Relaxed structures from a DFT study of an interstitial O2 molecule in amorphous In-Ga-Zn oxide (In:Ga:Zn = 4:1:1)

They can include metastable forms and reference structures, such as a clean host or a free molecule. Learned potentials proposed many of the starting structures, and made any amorphous part.

A periodic cell (Ga12In48O104Zn12, charge -2), relaxed in r2SCAN:
176
Lattice="13.0452 0 0 0 13.0452 0 0 0 13.0452" pbc="T T T"
O 3.262 8.366 0.226
O 9.868 5.422 0.339
Ga 2.59 12.611 0.314
O 9.566 2.441 0.376
O 5.311 6.098 0.387
O 0.846 9.631 0.405
O 7.647 8.078 0.547
In 12.67 11.467 0.475
O 7.008 3.484 0.59
O 12.334 4.262 0.624
O 0.293 6.837 0.552
O 8.499 11.201 0.724
In 6.514 12.163 0.72
O 6.038 10.014 0.772
O 2.553 1.344 0.922
O 10.869 8.209 1.02
Zn 10.607 0.959 1.275
In 4.052 10.082 1.26
O 2.182 4.203 1.38
O 12.597 1.612 1.462
In 4.253 4.566 1.455
In 11.495 6.185 1.53
In 8.745 4.141 1.609
O 4.488 12.213 1.605
O 7.422 0.816 1.73
In 1.672 8.027 1.748
Zn 6.441 6.89 1.806
O 1.567 12.04 1.88
In 7.972 9.649 2.005
Ga 12.343 3.305 2.258
O 11.94 11.043 2.413
Ga 6.39 2.126 2.561
O 4.705 2.825 2.603
In 1.341 1.004 2.671
O 10.581 3.662 2.69
O 7.869 5.752 2.655
O 2.584 6.426 2.688
O 2.963 9.477 2.897
O 12.873 5.259 3.01
In 11.323 9.035 2.958
Zn 1.053 10.588 3.045
O 10.105 0.652 3.108
Ga 1.626 4.789 3.059
O 5.213 5.561 3.193
O 6.876 8.271 3.214
O 7.022 11.253 3.186
O 0.317 8.7 3.293
O 7.675 3.273 3.371
O 10.708 6.873 3.397
O 0.701 2.904 3.488
O 9.333 9.272 3.591
In 4.5 12.691 3.586
In 8.206 12.905 3.669
O 6.086 0.879 4.045
In 8.684 7.117 4.046
Ga 6.644 4.772 4.122
In 11.375 12.193 4.12
O 0.112 0.159 4.237
O 2.921 0.84 4.269
In 9.666 2.815 4.339
In 3.758 6.524 4.42
In 6.197 9.745 4.541
Zn 3.856 2.913 4.579
O 2.665 4.562 4.586
O 4.498 10.976 4.691
In 11.852 5.695 4.774
Ga 3.222 9.593 4.909
O 11.634 10.1 5.042
O 1.574 10.679 5.034
O 4.819 8.245 5.198
O 9.55 11.994 5.185
O 8.38 1.389 5.277
Zn 13.016 2.404 5.258
O 5.707 3.539 5.342
O 10.122 4.676 5.339
O 7.242 6.052 5.313
O 2.315 7.956 5.335
O 11.13 2.106 5.65
In 0.368 8.905 5.593
In 1.604 12.725 5.619
In 9.617 9.927 5.703
In 6.464 1.582 6.032
O 12.123 7.344 5.97
O 9.132 7.812 6.042
O 13.035 4.377 6.101
O 7.505 10.068 6.116
O 0.837 1.369 6.655
O 3.392 2.916 6.662
O 3.915 5.731 6.694
O 6.004 12.605 6.652
In 9.735 0.822 6.794
In 2.003 4.596 6.751
O 3.587 9.896 6.965
In 10.969 3.826 7.106
In 7.406 7.072 7.11
In 3.887 7.805 7.194
O 11.524 12.917 7.238
Ga 7.305 11.45 7.296
In 5.17 4.172 7.41
In 10.671 7.471 7.448
Zn 4.489 11.717 7.357
O 2.704 12.562 7.412
Zn 2.605 1.565 7.747
O 6.543 2.582 7.84
O 9.344 2.665 7.797
O 1.263 8.531 7.791
O 1.954 7.244 7.968
O 10.121 9.583 7.954
O 13.003 10.498 8.029
O 8.582 12.595 7.952
Ga 12.691 1.054 8.141
O 10.077 5.513 8.126
O 5.692 7.803 8.279
O 6.904 5.339 8.369
In 2.183 10.551 8.376
O 12.113 2.778 8.491
In 11.236 11.412 8.652
O 1.822 4.596 8.935
O 12.174 7.197 8.882
O 7.181 10.505 8.929
O 8.271 7.704 8.984
In 8.403 3.961 9.087
O 1.328 1.465 9.213
Zn 12.868 8.995 9.208
O 4.361 3.046 9.254
O 4.295 11.092 9.258
Ga 8.726 9.478 9.427
Ga 5.916 2.109 9.532
Zn 5.153 9.375 9.536
O 6.016 0.329 9.669
In 1.167 6.497 9.821
Ga 6.65 6.792 9.835
O 12.21 13.005 9.781
In 0.341 3.258 10.034
In 10.976 5.877 10.023
In 7.847 12.379 9.997
O 9.674 11.161 10.05
O 3.415 8.533 10.283
O 1.541 10.963 10.263
O 9.92 4.165 10.541
O 5.104 5.714 10.51
In 1.279 12.949 10.534
In 3.377 4.182 10.645
O 7.093 3.042 10.664
O 0.625 8.28 10.834
O 12.796 5.151 10.873
O 6.006 8.32 11.036
In 4.764 12.237 10.974
Zn 10.987 0.657 11.219
O 7.735 5.998 11.193
O 8.944 0.576 11.254
O 10.773 7.376 11.367
O 8.62 9.26 11.39
O 3.216 0.482 11.461
O 12.15 2.21 11.538
O 2.481 5.94 11.473
O 6.608 11.302 11.597
O 1.673 3.217 11.689
In 2.17 9.54 11.678
In 4.236 7.214 11.788
In 6.311 4.678 12.014
O 11.717 10.331 11.97
Ga 6.915 9.445 12.204
In 9.806 11.017 12.185
In 10.836 3.67 12.295
In 9.039 7.194 12.391
O 5.824 0.767 12.537
In 7.727 1.785 12.487
O 4.441 3.643 12.452
In 12.278 8.399 12.451
O 3.409 11.11 12.539
O 0.833 12.863 12.529
Zn 4.097 1.785 12.766
In 1.08 5.017 12.785
Zn 0.684 1.848 12.852
O 10.97 12.702 12.951

A periodic cell (Ga12In48O104Zn12, charge -2), relaxed in HSE06:
176
Lattice="13.0452 0 0 0 13.0452 0 0 0 13.0452" pbc="T T T"
O 3.272 8.371 0.239
Ga 2.554 12.613 0.282
O 9.561 2.44 0.363
O 9.867 5.421 0.363
O 5.313 6.086 0.398
O 0.848 9.625 0.391
O 7.67 8.083 0.547
In 12.663 11.461 0.468
O 7.04 3.509 0.552
O 12.335 4.264 0.619
O 0.303 6.828 0.555
O 8.482 11.177 0.697
In 6.517 12.167 0.723
O 6.04 10.012 0.77
O 2.543 1.329 0.92
O 10.903 8.191 1.031
Zn 10.599 0.957 1.268
In 4.058 10.093 1.257
O 2.207 4.24 1.378
In 4.279 4.543 1.447
O 12.592 1.615 1.452
In 11.502 6.183 1.53
In 8.741 4.136 1.615
O 4.519 12.196 1.629
In 1.677 8.036 1.734
O 7.412 0.797 1.779
Zn 6.459 6.89 1.803
O 1.528 12.04 1.843
In 7.968 9.649 2.007
Ga 12.338 3.302 2.254
O 11.925 11.024 2.396
Ga 6.393 2.094 2.621
O 4.723 2.823 2.607
In 1.322 0.987 2.663
O 10.567 3.621 2.688
O 7.867 5.742 2.674
O 2.543 6.454 2.719
In 11.324 9.025 2.949
O 2.957 9.497 2.884
O 12.86 5.233 3.011
Zn 1.061 10.587 3.031
O 10.103 0.615 3.099
Ga 1.622 4.801 3.051
O 5.198 5.551 3.204
O 6.885 8.273 3.217
O 7.054 11.233 3.208
O 0.314 8.697 3.274
O 7.673 3.273 3.378
O 10.707 6.855 3.398
O 0.692 2.884 3.479
O 9.339 9.252 3.577
In 4.488 12.672 3.597
In 8.222 12.884 3.678
In 8.688 7.12 4.047
O 6.053 0.866 4.084
Ga 6.647 4.786 4.125
In 11.365 12.168 4.093
O 0.097 0.119 4.219
O 2.885 0.776 4.246
In 9.662 2.814 4.348
In 3.745 6.527 4.41
In 6.208 9.734 4.547
Zn 3.883 2.967 4.577
O 2.656 4.571 4.58
O 4.513 10.955 4.684
In 11.85 5.683 4.771
Ga 3.225 9.591 4.904
O 11.632 10.069 5.031
O 1.571 10.663 5.029
O 4.808 8.239 5.181
O 9.566 11.974 5.175
O 8.379 1.377 5.275
Zn 13.008 2.412 5.264
O 10.138 4.663 5.341
O 7.253 6.063 5.318
O 2.318 7.956 5.332
O 5.718 3.543 5.35
In 0.375 8.873 5.535
In 1.582 12.705 5.598
O 11.115 2.116 5.66
In 9.619 9.918 5.689
In 6.466 1.566 6.041
O 12.143 7.324 5.961
O 9.141 7.81 6.048
O 0.003 4.375 6.097
O 7.517 10.084 6.105
O 0.81 1.333 6.646
O 3.378 2.914 6.658
O 3.903 5.723 6.702
O 6.002 12.601 6.675
In 9.721 0.855 6.814
In 2.007 4.587 6.753
O 3.582 9.885 6.969
In 10.966 3.835 7.113
In 7.428 7.047 7.126
In 3.896 7.8 7.171
Ga 7.319 11.459 7.292
O 11.484 12.943 7.271
In 5.166 4.169 7.411
In 10.697 7.486 7.433
Zn 4.482 11.703 7.361
O 2.688 12.543 7.384
Zn 2.57 1.54 7.71
O 6.516 2.57 7.823
O 9.337 2.698 7.811
O 1.265 8.554 7.788
O 1.965 7.317 7.992
O 10.119 9.584 7.956
O 8.568 12.628 7.953
O 10.111 5.536 8.126
O 12.99 10.536 8.086
Ga 12.677 1.062 8.151
O 5.685 7.79 8.268
In 2.161 10.561 8.349
O 6.914 5.331 8.376
O 12.127 2.796 8.483
In 11.221 11.43 8.657
O 1.823 4.617 8.929
O 12.174 7.224 8.881
O 7.204 10.528 8.923
O 8.248 7.713 8.986
In 8.421 3.989 9.113
O 1.325 1.467 9.211
Zn 12.875 9.007 9.221
O 4.388 3.098 9.262
O 4.306 11.085 9.259
Ga 8.723 9.485 9.419
Ga 5.922 2.126 9.525
Zn 5.118 9.35 9.548
O 6.015 0.352 9.704
In 1.193 6.511 9.825
Ga 6.645 6.808 9.843
O 12.213 13.018 9.784
In 0.346 3.272 10.029
In 11.009 5.896 10.018
In 7.84 12.387 9.997
O 9.675 11.176 10.055
O 3.417 8.52 10.33
O 1.596 10.972 10.255
O 5.109 5.73 10.531
In 1.273 12.942 10.515
O 7.104 3.058 10.649
O 9.934 4.211 10.552
In 3.381 4.189 10.656
O 0.633 8.28 10.842
O 12.821 5.168 10.85
O 6.007 8.325 11.048
In 4.76 12.23 10.964
O 8.928 0.596 11.239
Zn 10.983 0.666 11.222
O 7.729 6.007 11.197
O 10.779 7.353 11.396
O 8.623 9.264 11.378
O 3.218 0.463 11.466
O 12.135 2.238 11.527
O 2.489 5.935 11.477
O 6.593 11.31 11.594
O 1.668 3.228 11.681
In 2.173 9.544 11.683
In 4.241 7.214 11.812
In 6.311 4.686 12.005
O 11.705 10.311 11.997
Ga 6.924 9.46 12.202
In 9.806 11.008 12.18
In 10.825 3.68 12.304
O 4.45 3.633 12.448
In 9.035 7.182 12.385
In 7.724 1.804 12.467
In 12.287 8.389 12.456
O 0.81 12.864 12.498
O 5.85 0.776 12.566
O 3.399 11.113 12.556
Zn 0.663 1.849 12.838
Zn 4.106 1.769 12.775
In 1.083 5.019 12.782
O 10.961 12.69 12.942
